Relaxed structures: Pm-3m LaPd3(100) on P-6m2 WC(10-10)

1 cell of LaPd3(100) on 2 of WC(10-10), with [001] along [1-213]; the film is strained by −1.8% and −4.2% in the plane and +2.8% along its normal. The learned potential PET-MAD placed the film on the substrate, for up to three pairs of terminations. DFT then relaxed up to 6 Å on each side of the interface, with the rest of the substrate held and the rest of the film rigid, and the same atoms of each slab alone.

The interface (10 C, 3 La, 9 Pd and 10 W atoms), relaxed in r2SCAN+rVV10:
32
Lattice="2.8329 2.9049 0 -2.8329 2.9049 0 0 0 38.4" pbc="T T F"
W -0.002 2.905 7.492
W 2.83 2.905 7.492
C 1.413 1.452 8.218
C 1.413 4.357 8.218
W -0.001 1.452 9.923
W -0.002 4.357 9.923
C -1.421 2.905 10.779
C 1.411 2.905 10.779
W 0 0 12.453
W 0 2.905 12.453
C -1.416 1.453 13.291
C 1.416 1.453 13.291
W 0 1.453 14.967
W 0 4.357 14.967
C -1.416 2.905 15.81
C 1.417 2.905 15.816
W 0 0 17.491
W 0.001 2.905 17.491
C -1.416 1.458 18.219
C -1.416 4.352 18.219
Pd 0.001 1.453 19.942
Pd 0.001 4.358 19.942
Pd -1.415 2.905 22.105
La 1.418 2.905 22.169
Pd 0.002 1.453 24.281
Pd 0.002 4.358 24.282
Pd -1.415 2.907 26.432
La 1.419 2.905 26.425
Pd 0.002 1.454 28.604
Pd 0.003 4.36 28.603
Pd -1.411 2.908 30.497
La 1.42 2.909 30.911

The strained slab of Pm-3m LaPd3(100) alone (3 La and 9 Pd atoms), relaxed in r2SCAN+rVV10:
12
Lattice="2.8329 2.9049 0 -2.8329 2.9049 0 0 0 24" pbc="T T F"
Pd 0.003 1.457 6.578
Pd 0.004 4.362 6.578
La 1.42 2.908 8.6
Pd -1.413 2.908 8.697
Pd 0.003 1.456 10.803
Pd 0.003 4.36 10.803
Pd -1.413 2.908 12.927
La 1.42 2.907 12.921
Pd 0.004 1.456 15.099
Pd 0.005 4.362 15.098
Pd -1.41 2.909 16.992
La 1.422 2.91 17.406

The interface (10 C, 3 La, 9 Pd and 10 W atoms), relaxed in r2SCAN+rVV10:
32
Lattice="2.8329 2.9049 0 -2.8329 2.9049 0 0 0 38.4" pbc="T T F"
W -0.002 2.905 7.366
W 2.83 2.905 7.366
C 1.413 1.452 8.092
C 1.413 4.357 8.092
W -0.001 1.452 9.797
W -0.002 4.357 9.797
C -1.421 2.905 10.653
C 1.411 2.905 10.653
W 0 0 12.327
W 0 2.905 12.327
C -1.416 1.453 13.166
C 1.416 1.453 13.166
W 0 1.452 14.845
W 0 4.357 14.845
C -1.416 2.9 15.681
C 1.417 2.908 15.681
W -2.832 2.904 17.363
W 0.001 2.904 17.363
C -1.416 4.356 17.997
C -1.416 1.452 18.151
Pd 1.42 4.35 20.296
La -1.413 4.351 20.433
Pd 0.004 2.896 22.559
Pd 0.004 5.801 22.559
Pd 1.421 4.348 24.706
La -1.412 4.347 24.752
Pd 0.006 2.896 26.858
Pd 0.004 5.8 26.859
Pd 1.422 4.35 28.972
La -1.411 4.348 29.068
Pd 0.007 2.9 31.072
Pd 0.004 5.802 31.072

The strained slab of Pm-3m LaPd3(100) alone (3 La and 9 Pd atoms), relaxed in r2SCAN+rVV10:
12
Lattice="2.8329 2.9049 0 -2.8329 2.9049 0 0 0 24" pbc="T T F"
La -1.409 4.344 6.62
Pd 1.424 4.344 7.073
Pd 0.007 2.891 8.927
Pd 0.008 5.796 8.927
La -1.409 4.343 11.066
Pd 1.424 4.343 11.068
Pd 0.008 2.891 13.192
Pd 0.006 5.795 13.193
Pd 1.424 4.346 15.306
La -1.409 4.343 15.402
Pd 0.009 2.895 17.406
Pd 0.006 5.798 17.406
